Relaxed surfaces of CSc2I2 (P-3m1)

Miller indices refer to the conventional cell with roughly a = 3.7 Å, c = 9.8 Å. A slab's termination, or an adsorbate's site, needn't be the most stable one. Unless it was free, the lattice is the bulk crystal's, which may come from another functional.

A (0001) slab (2 C, 4 I and 4 Sc atoms), relaxed in r2SCAN+rVV10:
10
Lattice="3.6497 0 0 -1.8249 3.1607 0 0 0 31.3552" pbc="T T F"
I 0 2.107 7.45
Sc 1.825 1.054 9.486
C 0 0 10.666
Sc 0 2.107 11.846
I 1.825 1.054 13.882
I 0 2.107 17.474
Sc 1.825 1.054 19.51
C 0 0 20.689
Sc 0 2.107 21.869
I 1.825 1.054 23.905

A (01-13) slab (6 C, 12 I and 12 Sc atoms), relaxed in r2SCAN+rVV10:
30
Lattice="3.6497 0 0 -1.8249 13.798 0 0 0 27.7391" pbc="T T F"
I 0 3.663 7.065
I 1.825 10.759 7.089
Sc 0 12.685 8.182
Sc 1.825 1.831 8.331
C 0 0.352 8.459
I 1.825 5.879 9.639
Sc 0 3.795 10.504
Sc 0 0.625 10.596
C 1.825 2.286 10.588
I 0 12.009 10.91
I 0 8.102 11.959
Sc 1.825 5.927 12.676
Sc 1.825 2.749 12.841
C 0 4.359 12.769
I 0 0.488 13.475
I 1.825 10.373 14.264
Sc 0 8.112 14.898
C 1.825 6.501 14.97
Sc 0 4.933 15.063
I 1.825 2.758 15.78
I 0 12.649 16.829
Sc 1.825 10.235 17.143
Sc 1.825 7.066 17.235
C 0 8.575 17.151
I 0 4.981 18.1
C 1.825 10.509 19.28
Sc 0 9.03 19.408
Sc 0 11.974 19.557
I 0 0.101 20.65
I 1.825 7.197 20.674

A (01-11) slab (6 C, 12 I and 12 Sc atoms), relaxed in r2SCAN+rVV10:
30
Lattice="3.6497 0 0 -1.8249 10.5101 0 0 0 32.0571" pbc="T T F"
I 1.825 8.304 6.192
Sc 0 9.518 8.035
C 0 0.203 8.934
I 0 3.785 9.115
Sc 1.825 1.584 9.463
I 0 7.711 10.191
Sc 1.825 10.01 10.967
C 1.825 1.002 11.697
Sc 0 2.386 12.28
I 1.825 4.64 12.418
I 1.825 8.623 13.492
Sc 1.825 0.423 13.918
C 0 1.902 14.567
Sc 1.825 3.345 15.174
I 0 5.61 15.498
I 0 9.653 16.559
Sc 0 1.408 16.883
C 1.825 2.851 17.49
Sc 0 4.329 18.139
I 1.825 6.64 18.565
I 0 0.113 19.639
Sc 1.825 2.367 19.778
C 0 3.751 20.36
Sc 1.825 5.253 21.09
I 0 7.552 21.866
Sc 0 3.169 22.594
I 1.825 0.968 22.942
C 1.825 4.549 23.123
Sc 0 5.745 24.022
I 1.825 6.958 25.865
